Relaxed crystal structures

RbKLaTaO5 (P4/nmm), relaxed in r2SCAN:
{"group": "P4/nmm", "origin": 2, "cell": {"a": 5.941, "c": 8.901}, "sites": [["Rb", "2a", 0.75, 0.25, 0], ["K", "2c", 0.25, 0.25, 0.2258], ["La", "2b", 0.75, 0.25, 0.5], ["Ta", "2c", 0.25, 0.25, 0.7257], ["O", "2c", 0.25, 0.25, 0.9343], ["O", "8j", 0.0282, 0.0282, 0.6598]]}

RbKLaTaO5 (P4/nmm), relaxed in r2SCAN:
{"group": "P4/nmm", "origin": 2, "cell": {"a": 5.915, "c": 9.293}, "sites": [["K", "2a", 0.75, 0.25, 0], ["Rb", "2c", 0.25, 0.25, 0.2134], ["La", "2b", 0.75, 0.25, 0.5], ["Ta", "2c", 0.25, 0.25, 0.7184], ["O", "2c", 0.25, 0.25, 0.9203], ["O", "8j", 0.0287, 0.0287, 0.6531]]}

KLa2TaO6 (P21/c), relaxed in PBE:
{"group": "P2_1/n", "cell": {"a": 5.805, "b": 6.273, "c": 9, "beta": 89.4}, "sites": [["Ta", "2b", 0.5, 0, 0], ["K", "2c", 0, 0.5, 0], ["La", "4e", 0.9938, 0.0192, 0.2167], ["O", "4e", 0.1352, 0.3462, 0.3211], ["O", "4e", 0.6428, 0.2218, 0.1367], ["O", "4e", 0.1997, 0.1502, 0.9871]]}

RbKYTaO5 (P4/nmm), relaxed in r2SCAN:
{"group": "P4/nmm", "origin": 2, "cell": {"a": 5.713, "c": 8.991}, "sites": [["Rb", "2a", 0.75, 0.25, 0], ["K", "2c", 0.25, 0.25, 0.2193], ["Y", "2b", 0.75, 0.25, 0.5], ["Ta", "2c", 0.25, 0.25, 0.7152], ["O", "2c", 0.25, 0.25, 0.9236], ["O", "8j", 0.0216, 0.0216, 0.6481]]}

CsKYTaO5 (P4/nmm), relaxed in r2SCAN:
{"group": "P4/nmm", "origin": 2, "cell": {"a": 5.768, "c": 9.08}, "sites": [["Cs", "2a", 0.75, 0.25, 0], ["K", "2c", 0.25, 0.25, 0.2245], ["Y", "2b", 0.75, 0.25, 0.5], ["Ta", "2c", 0.25, 0.25, 0.7107], ["O", "2c", 0.25, 0.25, 0.9162], ["O", "8j", 0.0226, 0.0226, 0.646]]}

KBaCaTaO5 (P4/nmm), relaxed in PBE:
{"group": "P4/nmm", "origin": 2, "cell": {"a": 6.157, "c": 7.749}, "sites": [["Ba", "2a", 0.75, 0.25, 0], ["K", "2c", 0.25, 0.25, 0.3213], ["Ca", "2b", 0.75, 0.25, 0.5], ["Ta", "2c", 0.25, 0.25, 0.7516], ["O", "2c", 0.25, 0.25, 0.9936], ["O", "8j", 0.0328, 0.0328, 0.6893]]}

KBa2TaO5 (P4/nmm), relaxed in r2SCAN:
{"group": "P4/nmm", "origin": 2, "cell": {"a": 6.285, "c": 7.871}, "sites": [["Ba", "2a", 0.75, 0.25, 0], ["K", "2c", 0.25, 0.25, 0.3173], ["Ba", "2b", 0.75, 0.25, 0.5], ["Ta", "2c", 0.25, 0.25, 0.7696], ["O", "2c", 0.25, 0.25, 1.0035], ["O", "8j", 0.0361, 0.0361, 0.7121]]}

RbKGdTaO5 (P4/nmm), relaxed in r2SCAN:
{"group": "P4/nmm", "origin": 2, "cell": {"a": 5.772, "c": 8.96}, "sites": [["Rb", "2a", 0.75, 0.25, 0], ["K", "2c", 0.25, 0.25, 0.2209], ["Gd", "2b", 0.75, 0.25, 0.5], ["Ta", "2c", 0.25, 0.25, 0.7178], ["O", "2c", 0.25, 0.25, 0.9264], ["O", "8j", 0.0232, 0.0232, 0.6511]]}

RbKCeTaO5 (P4/nmm), relaxed in r2SCAN:
{"group": "P4/nmm", "origin": 2, "cell": {"a": 5.898, "c": 8.911}, "sites": [["Rb", "2a", 0.75, 0.25, 0], ["K", "2c", 0.25, 0.25, 0.2244], ["Ce", "2b", 0.75, 0.25, 0.5], ["Ta", "2c", 0.25, 0.25, 0.7234], ["O", "2c", 0.25, 0.25, 0.9321], ["O", "8j", 0.0268, 0.0268, 0.6577]]}
